Relaxed structures from a DFT study of the coincidence interface of B20 CoSi(001) with two sheets of graphene

They can include metastable forms and reference structures, such as a clean host or a free molecule. Learned potentials proposed many of the starting structures, and made any amorphous part.

A slab (C60Co31Si31), relaxed in r2SCAN+rVV10 with the first 30 atoms held:
122
Lattice="8.7486 0 0 0 8.7486 0 0 0 25.1138" pbc="T T F"
C 0 0 19.123
C 7.388 0.389 19.123
C 2.333 0.583 19.123
C 0.972 0.972 19.123
C 4.666 1.166 19.123
C 3.305 1.555 19.123
C 6.999 1.75 19.123
C 5.638 2.139 19.123
C 0.583 2.333 19.123
C 7.971 2.722 19.123
C 2.916 2.916 19.123
C 1.555 3.305 19.123
C 5.249 3.499 19.123
C 3.888 3.888 19.123
C 7.582 4.083 19.123
C 6.221 4.472 19.123
C 1.166 4.666 19.123
C 8.554 5.055 19.123
C 3.499 5.249 19.123
C 2.139 5.638 19.123
C 5.832 5.832 19.123
C 4.472 6.221 19.123
C 8.165 6.416 19.123
C 6.804 6.804 19.123
C 1.75 6.999 19.123
C 0.389 7.388 19.123
C 4.083 7.582 19.123
C 2.722 7.971 19.123
C 6.416 8.165 19.123
C 5.055 8.554 19.123
Si 2.303 0.8 5.44
Si 6.674 0.799 5.437
Si 2.306 5.176 5.438
Si 6.675 5.178 5.433
Co 3.112 2.98 5.49
Co 7.482 2.979 5.485
Co 3.114 7.357 5.49
Co 7.486 7.359 5.487
Si 0.919 2.917 6.056
Si 5.293 2.916 6.062
Si 0.922 7.295 6.052
Si 5.296 7.294 6.058
Co 0.075 0.769 6.279
Co 4.453 0.771 6.287
Co 0.079 5.143 6.27
Co 4.453 5.141 6.288
Si 3.091 2.085 7.578
Si 7.451 2.08 7.572
Co 2.217 4.237 7.563
Co 6.58 4.233 7.557
Si 3.095 6.458 7.577
Si 7.472 6.46 7.568
Co 2.215 8.607 7.567
Co 6.583 8.611 7.571
Co 0.96 2.026 8.429
Si 0.083 4.256 8.362
Si 4.46 4.254 8.402
Co 0.967 6.403 8.44
Co 5.337 6.408 8.43
Si 0.081 8.631 8.378
Si 4.454 8.643 8.392
Co 5.326 2.033 8.466
Co 3.134 2.931 9.73
Co 7.525 2.941 9.7
Co 3.167 7.316 9.732
Co 7.523 7.317 9.715
Si 2.266 0.702 9.78
Si 6.627 0.729 9.806
Si 2.284 5.082 9.789
Si 6.64 5.085 9.753
Co 0.022 0.722 10.601
Si 0.869 2.871 10.577
Co 0.019 5.135 10.559
Co 4.413 5.084 10.636
Si 5.314 7.246 10.558
Si 0.922 7.251 10.588
Co 4.402 0.786 10.671
Si 5.23 2.913 10.694
Co 2.186 4.148 11.849
Co 6.657 4.228 11.801
Co 2.266 8.565 11.901
Co 6.617 8.621 11.908
Si 2.983 2.042 12.002
Si 7.398 2.078 12.03
Si 3.095 6.335 12.083
Si 7.503 6.442 12.118
Co 5.338 6.344 12.592
Si 4.434 8.38 12.639
Co 0.839 1.966 12.711
Si 0.061 4.172 12.668
Co 0.926 6.345 12.691
Si 0.096 8.514 12.694
C 4.232 2.502 15.738
C 2.878 2.898 15.748
C 6.564 3.086 15.747
C 5.21 3.48 15.728
C 4.814 4.835 15.734
C 3.647 0.168 15.792
C 2.293 0.563 15.799
C 5.981 0.752 15.785
C 4.627 1.147 15.764
C 8.312 1.336 15.793
C 6.959 1.731 15.775
C 1.9 1.918 15.763
C 0.544 2.314 15.764
C 0.149 3.671 15.776
C 7.542 4.065 15.766
C 2.482 4.251 15.758
C 1.129 4.646 15.778
C 3.459 5.23 15.758
C 7.148 5.419 15.774
C 5.793 5.814 15.755
C 0.732 6.002 15.774
C 8.123 6.397 15.796
C 3.065 6.584 15.791
C 1.712 6.981 15.795
C 5.398 7.169 15.791
C 4.042 7.562 15.805
C 7.729 7.751 15.817
C 6.376 8.147 15.809
C 1.316 8.336 15.823
C 8.709 8.729 15.82

A slab (C60Co32Si32), relaxed in r2SCAN+rVV10 with the first 30 atoms held:
124
Lattice="8.7486 0 0 0 8.7486 0 0 0 25.1138" pbc="T T F"
C 0 0 19.123
C 7.388 0.389 19.123
C 2.333 0.583 19.123
C 0.972 0.972 19.123
C 4.666 1.166 19.123
C 3.305 1.555 19.123
C 6.999 1.75 19.123
C 5.638 2.139 19.123
C 0.583 2.333 19.123
C 7.971 2.722 19.123
C 2.916 2.916 19.123
C 1.555 3.305 19.123
C 5.249 3.499 19.123
C 3.888 3.888 19.123
C 7.582 4.083 19.123
C 6.221 4.472 19.123
C 1.166 4.666 19.123
C 8.554 5.055 19.123
C 3.499 5.249 19.123
C 2.139 5.638 19.123
C 5.832 5.832 19.123
C 4.472 6.221 19.123
C 8.165 6.416 19.123
C 6.804 6.804 19.123
C 1.75 6.999 19.123
C 0.389 7.388 19.123
C 4.083 7.582 19.123
C 2.722 7.971 19.123
C 6.416 8.165 19.123
C 5.055 8.554 19.123
Si 0.443 3.33 5.314
Si 4.817 3.33 5.313
Si 0.443 7.704 5.313
Si 4.817 7.704 5.313
Co 1.252 1.136 5.363
Co 5.626 1.136 5.363
Co 1.252 5.51 5.363
Co 5.626 5.51 5.363
Si 3.435 1.072 5.933
Si 7.81 1.072 5.933
Si 3.435 5.447 5.933
Si 7.81 5.447 5.933
Co 2.593 3.297 6.155
Co 6.967 3.297 6.155
Co 2.593 7.672 6.155
Co 6.967 7.672 6.154
Co 0.354 2.389 7.44
Co 4.728 2.389 7.44
Co 0.354 6.763 7.44
Co 4.728 6.763 7.44
Si 1.233 0.239 7.451
Si 5.607 0.239 7.451
Si 1.233 4.613 7.451
Si 5.606 4.613 7.451
Co 3.475 0.187 8.313
Co 7.85 0.186 8.311
Si 2.596 2.411 8.256
Si 6.97 2.41 8.255
Co 3.474 4.561 8.313
Co 7.849 4.56 8.311
Si 2.596 6.785 8.255
Si 6.97 6.784 8.254
Co 1.29 1.095 9.606
Co 5.662 1.096 9.605
Co 1.289 5.468 9.605
Co 5.661 5.469 9.604
Si 0.409 3.244 9.657
Si 4.782 3.244 9.657
Si 0.41 7.618 9.656
Si 4.783 7.619 9.655
Si 3.424 1.038 10.467
Si 7.799 1.038 10.461
Co 2.541 3.272 10.475
Co 6.914 3.268 10.472
Si 3.422 5.414 10.465
Si 7.796 5.41 10.461
Co 2.541 7.647 10.473
Co 6.914 7.645 10.468
Co 0.401 2.36 11.762
Co 4.772 2.361 11.764
Co 0.399 6.731 11.758
Co 4.773 6.737 11.76
Si 1.244 0.206 11.988
Si 5.614 0.207 11.985
Si 1.235 4.581 11.985
Si 5.606 4.582 11.98
Co 3.434 0.146 12.579
Co 7.811 0.137 12.558
Si 2.615 2.325 12.576
Si 6.99 2.314 12.568
Co 3.425 4.524 12.573
Co 7.797 4.512 12.565
Si 2.615 6.704 12.574
Si 6.99 6.695 12.561
C 3.598 0.113 15.741
C 2.241 0.508 15.755
C 5.93 0.696 15.794
C 4.577 1.093 15.772
C 8.264 1.282 15.778
C 6.908 1.675 15.794
C 1.847 1.863 15.768
C 0.493 2.259 15.772
C 4.182 2.446 15.786
C 2.827 2.84 15.777
C 6.513 3.029 15.783
C 5.159 3.424 15.784
C 0.099 3.613 15.77
C 7.493 4.008 15.769
C 2.431 4.196 15.77
C 1.077 4.592 15.778
C 4.766 4.779 15.766
C 3.41 5.174 15.763
C 7.098 5.364 15.783
C 5.743 5.758 15.778
C 0.681 5.946 15.785
C 8.077 6.342 15.797
C 3.015 6.53 15.77
C 1.659 6.925 15.774
C 5.347 7.112 15.777
C 3.993 7.506 15.762
C 7.68 7.696 15.791
C 6.324 8.091 15.793
C 1.264 8.279 15.769
C 8.659 8.675 15.773

A slab (C60Co33Si33), relaxed in r2SCAN+rVV10 with the first 30 atoms held:
126
Lattice="8.7486 0 0 0 8.7486 0 0 0 25.1138" pbc="T T F"
C 0 0 19.123
C 3.694 0.194 19.123
C 2.333 0.583 19.123
C 6.027 0.778 19.123
C 4.666 1.166 19.123
C 8.36 1.361 19.123
C 6.999 1.75 19.123
C 1.944 1.944 19.123
C 0.583 2.333 19.123
C 4.277 2.527 19.123
C 2.916 2.916 19.123
C 6.61 3.111 19.123
C 5.249 3.499 19.123
C 0.194 3.694 19.123
C 7.582 4.083 19.123
C 2.527 4.277 19.123
C 1.166 4.666 19.123
C 4.86 4.86 19.123
C 3.499 5.249 19.123
C 7.193 5.444 19.123
C 5.832 5.832 19.123
C 0.778 6.027 19.123
C 8.165 6.416 19.123
C 3.111 6.61 19.123
C 1.75 6.999 19.123
C 5.444 7.193 19.123
C 4.083 7.582 19.123
C 7.777 7.777 19.123
C 6.416 8.165 19.123
C 1.361 8.36 19.123
Si 3.349 1.958 4.824
Si 7.722 1.961 4.826
Si 3.35 6.332 4.826
Si 7.722 6.333 4.83
Co 4.159 4.139 4.874
Co 8.53 4.14 4.879
Co 4.159 8.512 4.873
Co 8.53 8.514 4.878
Si 1.966 4.076 5.445
Si 6.341 8.449 5.448
Si 1.966 8.451 5.441
Si 6.34 4.075 5.453
Co 1.122 1.927 5.665
Co 5.499 1.927 5.67
Co 1.123 6.302 5.669
Co 5.5 6.298 5.675
Co 3.258 1.016 6.95
Co 7.63 1.023 6.952
Si 4.137 3.241 6.961
Si 8.506 3.244 6.967
Co 3.258 5.391 6.951
Co 7.63 5.393 6.959
Si 4.139 7.616 6.96
Si 8.509 7.618 6.965
Si 1.124 1.043 7.765
Si 5.502 1.043 7.77
Co 2.001 3.187 7.821
Co 6.381 3.188 7.843
Si 1.125 5.416 7.771
Si 5.504 5.414 7.784
Co 2.007 7.562 7.824
Co 6.38 7.562 7.832
Co 4.205 4.081 9.107
Co 8.56 4.107 9.12
Co 4.197 8.474 9.107
Co 8.561 8.485 9.106
Si 3.317 1.873 9.16
Si 7.69 1.88 9.183
Si 3.329 6.252 9.152
Si 7.684 6.254 9.177
Co 1.072 1.909 9.999
Co 5.452 1.893 9.993
Si 1.932 4.024 9.964
Si 6.3 4.045 10.029
Co 1.069 6.291 9.997
Co 5.44 6.278 10.021
Si 1.95 8.439 9.953
Si 6.336 8.433 9.975
Co 3.28 5.297 11.192
Co 3.286 0.999 11.262
Co 7.7 0.997 11.293
Co 7.664 5.373 11.272
Si 4.159 3.152 11.482
Si 8.515 3.201 11.513
Si 8.541 7.615 11.507
Si 4.193 7.657 11.48
Si 5.548 0.979 12.145
Co 1.97 3.209 12.125
Si 1.03 5.33 12.098
Co 2.009 7.525 12.069
Co 6.367 7.579 12.072
Si 1.168 0.994 12.154
Co 6.343 3.143 12.151
Si 5.616 5.428 12.232
Si 2.981 6.054 13.302
Co 4.187 4.303 13.45
C 5.565 2.057 15.631
C 4.209 2.447 15.612
C 6.547 3.037 15.633
C 3.806 3.811 15.589
C 6.157 4.393 15.644
C 4.797 4.796 15.618
C 7.315 0.311 15.733
C 5.959 0.706 15.704
C 8.293 1.287 15.73
C 3.23 1.475 15.726
C 7.898 2.643 15.691
C 7.128 5.371 15.732
C 3.626 0.124 15.817
C 0.9 0.894 15.788
C 1.877 1.871 15.752
C 1.477 3.227 15.757
C 0.124 3.622 15.751
C 2.449 4.208 15.768
C 8.48 4.976 15.782
C 4.4 6.151 15.821
C 6.732 6.727 15.754
C 5.377 7.125 15.802
C 7.71 7.705 15.777
C 4.98 8.479 15.784
C 2.059 5.557 15.913
C 0.707 5.954 15.88
C 3.044 6.542 15.935
C 0.315 7.31 15.856
C 2.648 7.898 15.923
C 1.294 8.289 15.874

A slab (C60Co32Si32), relaxed in r2SCAN+rVV10 with the first 30 atoms held:
124
Lattice="8.7486 0 0 0 8.7486 0 0 0 25.1138" pbc="T T F"
C 0 0 19.123
C 7.388 0.389 19.123
C 2.333 0.583 19.123
C 0.972 0.972 19.123
C 4.666 1.166 19.123
C 3.305 1.555 19.123
C 6.999 1.75 19.123
C 5.638 2.139 19.123
C 0.583 2.333 19.123
C 7.971 2.722 19.123
C 2.916 2.916 19.123
C 1.555 3.305 19.123
C 5.249 3.499 19.123
C 3.888 3.888 19.123
C 7.582 4.083 19.123
C 6.221 4.472 19.123
C 1.166 4.666 19.123
C 8.554 5.055 19.123
C 3.499 5.249 19.123
C 2.139 5.638 19.123
C 5.832 5.832 19.123
C 4.472 6.221 19.123
C 8.165 6.416 19.123
C 6.804 6.804 19.123
C 1.75 6.999 19.123
C 0.389 7.388 19.123
C 4.083 7.582 19.123
C 2.722 7.971 19.123
C 6.416 8.165 19.123
C 5.055 8.554 19.123
Si 0.609 2.934 5.322
Si 4.983 2.934 5.322
Si 0.609 7.309 5.322
Si 4.983 7.309 5.322
Co 1.418 0.74 5.372
Co 5.793 0.74 5.371
Co 1.418 5.114 5.371
Co 5.793 5.114 5.371
Si 3.601 0.677 5.942
Si 7.976 0.676 5.942
Si 3.601 5.051 5.942
Si 7.976 5.051 5.943
Co 2.759 2.901 6.163
Co 7.133 2.901 6.163
Co 2.759 7.276 6.163
Co 7.133 7.276 6.164
Co 0.52 1.993 7.448
Co 4.894 1.994 7.448
Co 0.52 6.368 7.448
Co 4.894 6.368 7.448
Si 1.398 4.218 7.459
Si 5.773 4.218 7.459
Si 1.399 8.592 7.46
Si 5.773 8.593 7.46
Si 2.762 2.015 8.263
Si 7.137 2.014 8.264
Co 3.641 4.166 8.319
Co 8.015 4.164 8.319
Si 2.762 6.39 8.263
Si 7.136 6.388 8.264
Co 3.641 8.54 8.32
Co 8.015 8.539 8.321
Co 1.455 0.699 9.613
Co 5.83 0.7 9.615
Co 1.454 5.073 9.613
Co 5.829 5.073 9.614
Si 0.575 2.848 9.664
Si 4.949 2.849 9.664
Si 0.576 7.223 9.665
Si 4.95 7.224 9.664
Si 3.59 0.644 10.472
Si 7.965 0.639 10.473
Co 2.707 2.876 10.478
Co 7.081 2.872 10.482
Si 3.588 5.02 10.47
Si 7.964 5.013 10.471
Co 7.08 7.248 10.48
Co 2.708 7.253 10.48
Co 0.565 1.963 11.768
Co 4.939 1.967 11.77
Co 0.566 6.336 11.768
Co 4.941 6.341 11.769
Si 1.401 4.186 11.987
Si 5.776 4.187 11.985
Si 1.407 8.559 11.997
Si 5.781 8.561 11.996
Si 2.779 1.933 12.576
Si 7.155 1.916 12.579
Co 3.593 4.132 12.571
Co 7.967 4.112 12.577
Si 2.783 6.311 12.578
Si 7.158 6.295 12.573
Co 3.599 8.505 12.581
Co 7.975 8.486 12.579
C 3.604 0.065 15.756
C 2.248 0.459 15.766
C 5.936 0.649 15.793
C 4.583 1.044 15.785
C 8.27 1.234 15.776
C 6.914 1.627 15.79
C 1.853 1.814 15.772
C 0.499 2.209 15.77
C 4.188 2.397 15.801
C 2.833 2.792 15.79
C 6.519 2.982 15.786
C 5.166 3.376 15.797
C 0.105 3.565 15.76
C 7.498 3.96 15.765
C 2.437 4.147 15.789
C 1.084 4.544 15.779
C 4.772 4.731 15.784
C 3.416 5.125 15.789
C 7.103 5.316 15.783
C 5.749 5.71 15.783
C 0.688 5.898 15.784
C 8.082 6.293 15.788
C 3.02 6.48 15.782
C 1.665 6.876 15.78
C 5.354 7.064 15.78
C 4 7.458 15.768
C 7.686 7.648 15.773
C 6.33 8.043 15.785
C 1.271 8.23 15.768
C 8.665 8.627 15.761

A periodic cell (C60Co48Si48), relaxed in r2SCAN+rVV10 with the first 46 atoms held:
156
Lattice="8.7486 0 0 0 8.7486 0 1.9064 1.4703 21.3063" pbc="T T T"
Co 5.996 1.429 1.391
Co 1.627 1.451 1.407
Si 0.808 3.643 1.399
Si 5.186 3.629 1.394
Co 1.617 5.823 1.397
Co 5.997 5.81 1.389
Si 0.808 8.021 1.4
Si 5.182 8.001 1.395
Si 3.807 1.378 1.985
Si 8.179 1.378 1.985
Si 3.804 5.755 1.972
Si 8.176 5.754 1.98
Co 2.969 3.604 2.203
Co 7.342 3.597 2.203
Co 2.967 7.975 2.209
Co 7.342 7.974 2.208
C 2.238 1.596 19.488
C 5.925 1.786 19.508
C 4.571 2.179 19.499
C 8.259 2.369 19.528
C 6.903 2.764 19.52
C 1.842 2.95 19.492
C 9.238 3.348 19.509
C 4.177 3.535 19.51
C 2.821 3.928 19.5
C 6.508 4.119 19.499
C 5.155 4.514 19.503
C 8.843 4.702 19.503
C 7.488 5.097 19.498
C 2.426 5.284 19.508
C 9.821 5.679 19.517
C 4.761 5.868 19.498
C 3.407 6.262 19.512
C 7.092 6.451 19.516
C 5.738 6.847 19.5
C 9.427 7.034 19.539
C 8.072 7.43 19.549
C 3.01 7.617 19.517
C 10.404 8.012 19.523
C 5.343 8.201 19.499
C 3.99 8.596 19.493
C 7.677 8.786 19.53
C 6.32 9.18 19.514
C 10.008 9.366 19.512
C 8.655 9.762 19.521
C 3.593 9.95 19.48
Si 1.617 0.549 3.504
Si 5.99 0.545 3.5
Co 0.735 2.692 3.495
Co 5.111 2.686 3.493
Si 1.618 4.925 3.5
Si 5.991 4.92 3.497
Co 0.734 7.065 3.494
Co 5.11 7.059 3.493
Si 2.976 2.717 4.312
Si 7.35 2.716 4.314
Si 2.977 7.09 4.314
Si 7.35 7.09 4.314
Co 3.856 0.488 4.367
Co 8.23 0.488 4.367
Co 3.857 4.863 4.366
Co 8.23 4.863 4.366
Co 1.656 1.4 5.653
Co 6.03 1.398 5.652
Si 0.789 3.544 5.7
Si 5.163 3.543 5.699
Co 1.655 5.774 5.653
Co 6.03 5.772 5.651
Si 0.789 7.918 5.7
Si 5.163 7.916 5.699
Si 3.797 1.354 6.509
Si 8.171 1.354 6.509
Si 3.797 5.728 6.508
Si 8.171 5.728 6.509
Co 2.927 3.589 6.558
Co 7.301 3.589 6.558
Co 2.927 7.963 6.558
Co 7.3 7.963 6.558
Co 0.739 2.675 7.838
Co 5.113 2.675 7.838
Co 0.739 7.049 7.838
Co 5.113 7.049 7.838
Si 1.61 4.91 7.888
Si 5.983 4.91 7.888
Si 1.609 9.284 7.888
Si 5.983 9.284 7.887
Si 2.975 2.721 8.697
Si 7.349 2.72 8.696
Co 3.842 4.866 8.745
Co 8.217 4.864 8.744
Si 2.975 7.095 8.698
Si 7.349 7.094 8.696
Co 3.842 9.24 8.744
Co 8.216 9.239 8.743
Co 1.668 1.4 10.03
Co 6.04 1.401 10.029
Co 1.669 5.776 10.031
Co 6.042 5.775 10.03
Si 5.162 3.548 10.083
Si 9.537 3.547 10.084
Si 5.161 7.921 10.082
Si 9.536 7.921 10.083
Si 3.802 1.344 10.897
Si 8.176 1.34 10.894
Co 2.922 3.578 10.904
Co 7.295 3.575 10.901
Si 3.803 5.716 10.901
Si 8.178 5.715 10.895
Co 7.294 7.946 10.901
Co 2.922 7.951 10.905
Co 5.154 2.666 12.192
Co 9.528 2.66 12.189
Co 5.151 7.039 12.191
Co 9.528 7.038 12.191
Si 1.62 4.884 12.421
Si 5.99 4.885 12.422
Si 1.614 9.258 12.414
Si 5.986 9.261 12.406
Si 2.995 2.634 13.002
Si 7.371 2.624 12.994
Co 3.807 4.826 13.012
Co 8.188 4.817 12.995
Si 2.993 7.007 13.006
Si 7.366 6.992 12.995
Co 3.806 9.205 13.002
Co 8.176 9.189 12.993
C 7.163 1.256 16.213
C 5.809 1.65 16.194
C 9.497 1.839 16.206
C 8.143 2.234 16.221
C 3.081 2.422 16.179
C 1.726 2.817 16.185
C 5.414 3.004 16.193
C 4.06 3.398 16.173
C 7.746 3.588 16.206
C 6.391 3.983 16.208
C 10.08 4.171 16.177
C 8.725 4.567 16.18
C 3.664 4.754 16.156
C 2.308 5.149 16.171
C 5.997 5.337 16.204
C 4.644 5.733 16.186
C 8.33 5.922 16.193
C 6.974 6.315 16.208
C 1.913 6.503 16.191
C 9.308 6.899 16.199
C 4.248 7.087 16.205
C 2.893 7.481 16.201
C 6.579 7.67 16.203
C 5.226 8.064 16.198
C 8.914 8.254 16.202
C 7.558 8.649 16.201
C 2.497 8.837 16.197
C 9.892 9.233 16.204
C 4.832 9.419 16.175
C 3.476 9.814 16.176

A slab (C60Co48Si48), relaxed in r2SCAN+rVV10 with the first 46 atoms held:
156
Lattice="8.7486 0 0 0 8.7486 0 0 0 31.1603" pbc="T T F"
C 3.593 1.201 9.822
C 2.238 1.596 9.83
C 5.925 1.786 9.85
C 4.571 2.179 9.841
C 1.842 2.95 9.834
C 2.821 3.928 9.843
C 6.508 4.119 9.842
C 5.155 4.514 9.845
C 0.094 4.702 9.845
C 7.488 5.097 9.84
C 2.426 5.284 9.85
C 4.761 5.868 9.841
C 5.738 6.847 9.842
C 5.343 8.201 9.842
C 3.99 8.596 9.835
C 7.677 0.038 9.872
C 6.32 0.432 9.856
C 1.26 0.618 9.854
C 8.655 1.014 9.864
C 8.259 2.369 9.87
C 6.903 2.764 9.862
C 0.49 3.348 9.851
C 4.177 3.535 9.852
C 1.072 5.679 9.859
C 3.407 6.262 9.854
C 7.092 6.451 9.858
C 0.679 7.034 9.881
C 8.072 7.43 9.891
C 3.01 7.617 9.859
C 1.655 8.012 9.865
Si 2.715 0.743 13.049
Si 7.088 0.723 13.043
Co 7.903 2.899 13.04
Si 2.714 5.113 13.048
Si 7.092 5.099 13.043
Co 3.523 7.294 13.045
Co 7.903 7.28 13.037
Co 3.533 2.921 13.055
Si 1.336 2.848 13.633
Si 5.713 2.848 13.634
Si 1.334 7.224 13.629
Si 5.711 7.226 13.62
Co 0.5 0.696 13.856
Co 4.873 0.696 13.857
Co 0.5 5.068 13.852
Co 4.876 5.074 13.852
C 7.536 0.041 6.52
C 2.475 0.229 6.515
C 1.12 0.624 6.518
C 4.808 0.813 6.513
C 3.453 1.207 6.512
C 7.141 1.396 6.518
C 5.786 1.791 6.515
C 0.726 1.979 6.517
C 8.119 2.374 6.518
C 3.059 2.562 6.512
C 1.704 2.957 6.514
C 5.392 3.146 6.514
C 4.037 3.54 6.513
C 7.725 3.729 6.517
C 6.369 4.124 6.516
C 1.309 4.312 6.515
C 8.702 4.707 6.517
C 3.642 4.895 6.514
C 2.287 5.29 6.516
C 5.975 5.479 6.516
C 4.62 5.873 6.515
C 8.308 6.062 6.519
C 6.953 6.457 6.519
C 1.892 6.645 6.519
C 0.537 7.04 6.521
C 4.225 7.228 6.516
C 2.87 7.623 6.517
C 6.558 7.812 6.518
C 5.203 8.206 6.515
C 0.143 8.395 6.521
Si 7.897 2.015 15.148
Co 2.642 4.162 15.144
Co 7.017 4.157 15.142
Si 3.524 6.395 15.149
Si 7.898 6.39 15.145
Co 2.641 8.535 15.142
Co 7.017 8.529 15.141
Si 3.524 2.019 15.152
Co 1.388 1.959 16.015
Co 5.763 1.958 16.015
Si 0.508 4.187 15.962
Si 4.883 4.187 15.961
Co 1.388 6.333 16.015
Co 5.763 6.333 16.014
Si 0.508 8.56 15.963
Si 4.883 8.56 15.962
Si 2.695 0.639 17.349
Si 7.07 0.637 17.348
Co 3.563 2.87 17.302
Co 7.937 2.868 17.3
Si 2.695 5.014 17.349
Si 7.07 5.012 17.348
Co 3.562 7.244 17.301
Co 7.937 7.242 17.299
Co 0.459 0.685 18.207
Co 4.833 0.685 18.207
Si 1.329 2.824 18.158
Si 5.703 2.824 18.158
Co 0.459 5.059 18.207
Co 4.834 5.059 18.207
Si 1.329 7.198 18.157
Si 5.703 7.198 18.157
Si 3.515 2.005 19.536
Si 7.889 2.005 19.536
Co 2.645 4.145 19.486
Co 7.019 4.145 19.486
Si 3.515 6.38 19.536
Si 7.889 6.379 19.536
Co 2.644 8.519 19.486
Co 7.019 8.519 19.486
Si 0.507 4.191 20.346
Si 4.882 4.192 20.346
Si 0.507 8.566 20.346
Si 4.882 8.566 20.346
Co 1.374 1.96 20.395
Co 5.749 1.96 20.395
Co 1.375 6.334 20.395
Co 5.749 6.334 20.395
Si 2.694 0.644 21.735
Si 7.068 0.644 21.735
Co 3.573 2.873 21.675
Co 7.948 2.873 21.675
Si 2.694 5.018 21.735
Si 7.068 5.018 21.735
Co 3.573 7.247 21.676
Co 7.947 7.247 21.675
Si 1.33 2.816 22.546
Si 5.704 2.816 22.546
Si 1.33 7.19 22.546
Si 5.704 7.19 22.546
Co 0.452 0.666 22.555
Co 4.827 0.666 22.555
Co 0.452 5.041 22.555
Co 4.827 5.041 22.556
Co 2.691 4.132 23.838
Co 7.065 4.132 23.838
Co 2.691 8.506 23.838
Co 7.065 8.506 23.838
Si 3.532 1.983 24.061
Si 7.906 1.983 24.061
Si 3.532 6.357 24.061
Si 7.906 6.357 24.061
Co 1.348 1.92 24.633
Co 5.723 1.921 24.633
Co 1.348 6.294 24.633
Co 5.723 6.296 24.633
Si 0.541 4.1 24.682
Si 4.915 4.1 24.682
Si 0.541 8.474 24.682
Si 4.915 8.475 24.682

A slab (C60Co48Si48), relaxed in r2SCAN+rVV10 with the first 46 atoms held:
156
Lattice="8.7486 0 0 0 8.7486 0 0 0 31.1603" pbc="T T F"
C 3.593 1.201 9.822
C 2.238 1.596 9.83
C 5.925 1.786 9.85
C 4.571 2.179 9.841
C 1.842 2.95 9.834
C 2.821 3.928 9.843
C 6.508 4.119 9.842
C 5.155 4.514 9.845
C 0.094 4.702 9.845
C 7.488 5.097 9.84
C 2.426 5.284 9.85
C 4.761 5.868 9.841
C 5.738 6.847 9.842
C 5.343 8.201 9.842
C 3.99 8.596 9.835
C 7.677 0.038 9.872
C 6.32 0.432 9.856
C 1.26 0.618 9.854
C 8.655 1.014 9.864
C 8.259 2.369 9.87
C 6.903 2.764 9.862
C 0.49 3.348 9.851
C 4.177 3.535 9.852
C 1.072 5.679 9.859
C 3.407 6.262 9.854
C 7.092 6.451 9.858
C 0.679 7.034 9.881
C 8.072 7.43 9.891
C 3.01 7.617 9.859
C 1.655 8.012 9.865
Si 2.715 0.743 13.049
Si 7.088 0.723 13.043
Co 7.903 2.899 13.04
Si 2.714 5.113 13.048
Si 7.092 5.099 13.043
Co 3.523 7.294 13.045
Co 7.903 7.28 13.037
Co 3.533 2.921 13.055
Si 1.336 2.848 13.633
Si 5.713 2.848 13.634
Si 1.334 7.224 13.629
Si 5.711 7.226 13.62
Co 0.5 0.696 13.856
Co 4.873 0.696 13.857
Co 0.5 5.068 13.852
Co 4.876 5.074 13.852
C 7.581 0.024 6.517
C 2.52 0.212 6.513
C 1.165 0.607 6.516
C 4.853 0.796 6.51
C 3.498 1.19 6.51
C 7.186 1.379 6.515
C 5.831 1.774 6.512
C 0.771 1.962 6.515
C 8.164 2.357 6.516
C 3.104 2.545 6.51
C 1.749 2.94 6.512
C 5.436 3.129 6.511
C 4.082 3.524 6.51
C 7.77 3.712 6.514
C 6.414 4.107 6.513
C 1.354 4.295 6.513
C 8.747 4.69 6.515
C 3.687 4.878 6.512
C 2.332 5.273 6.514
C 6.02 5.462 6.513
C 4.665 5.856 6.513
C 8.353 6.045 6.517
C 6.998 6.44 6.516
C 1.937 6.628 6.517
C 0.582 7.023 6.519
C 4.27 7.211 6.513
C 2.915 7.606 6.515
C 6.603 7.795 6.515
C 5.248 8.189 6.512
C 0.187 8.378 6.519
Si 3.52 2.004 15.169
Si 7.894 1.999 15.167
Co 7.007 4.149 15.158
Co 2.631 4.155 15.16
Si 3.52 6.38 15.166
Si 7.894 6.375 15.162
Co 2.631 8.528 15.16
Co 7.006 8.523 15.158
Co 1.385 1.939 16.037
Co 5.76 1.938 16.036
Si 0.499 4.178 15.975
Si 4.873 4.18 15.973
Co 1.385 6.313 16.035
Co 5.761 6.312 16.034
Si 0.499 8.552 15.974
Si 4.873 8.551 15.974
Co 3.568 2.861 17.319
Co 7.941 2.86 17.318
Co 3.566 7.234 17.319
Co 7.941 7.233 17.317
Si 2.698 0.63 17.374
Si 7.072 0.629 17.374
Si 2.698 5.005 17.374
Si 7.072 5.004 17.373
Co 0.46 0.679 18.23
Co 4.835 0.679 18.23
Si 1.331 2.816 18.182
Si 5.706 2.816 18.182
Co 0.46 5.053 18.231
Co 4.836 5.053 18.231
Si 1.331 7.19 18.181
Si 5.706 7.19 18.18
Co 2.644 4.135 19.509
Co 7.019 4.135 19.51
Co 2.645 8.509 19.509
Co 7.019 8.508 19.509
Si 3.518 1.996 19.56
Si 7.892 1.996 19.56
Si 3.518 6.371 19.56
Si 7.892 6.371 19.56
Co 1.377 1.95 20.426
Co 5.752 1.95 20.426
Si 0.51 4.184 20.369
Si 4.884 4.184 20.369
Co 1.377 6.324 20.425
Co 5.752 6.324 20.426
Si 0.51 8.558 20.369
Si 4.884 8.558 20.369
Co 3.577 2.874 21.701
Co 7.952 2.874 21.701
Co 3.578 7.248 21.701
Co 7.952 7.248 21.701
Si 2.689 0.636 21.768
Si 7.063 0.636 21.768
Si 2.689 5.011 21.768
Si 7.063 5.011 21.768
Co 0.446 0.66 22.591
Co 4.82 0.661 22.591
Si 1.325 2.811 22.582
Si 5.699 2.811 22.582
Co 0.446 5.035 22.591
Co 4.82 5.035 22.591
Si 1.325 7.185 22.582
Si 5.7 7.185 22.582
Co 2.682 4.106 23.867
Co 7.057 4.107 23.867
Co 2.682 8.481 23.867
Co 7.056 8.481 23.867
Si 3.552 1.964 24.126
Si 7.927 1.964 24.125
Si 3.553 6.338 24.126
Si 7.927 6.338 24.126
Co 1.363 1.902 24.706
Co 5.738 1.902 24.706
Co 1.364 6.277 24.706
Co 5.738 6.277 24.706
Si 0.543 4.107 24.755
Si 4.917 4.107 24.755
Si 0.543 8.481 24.755
Si 4.917 8.481 24.755
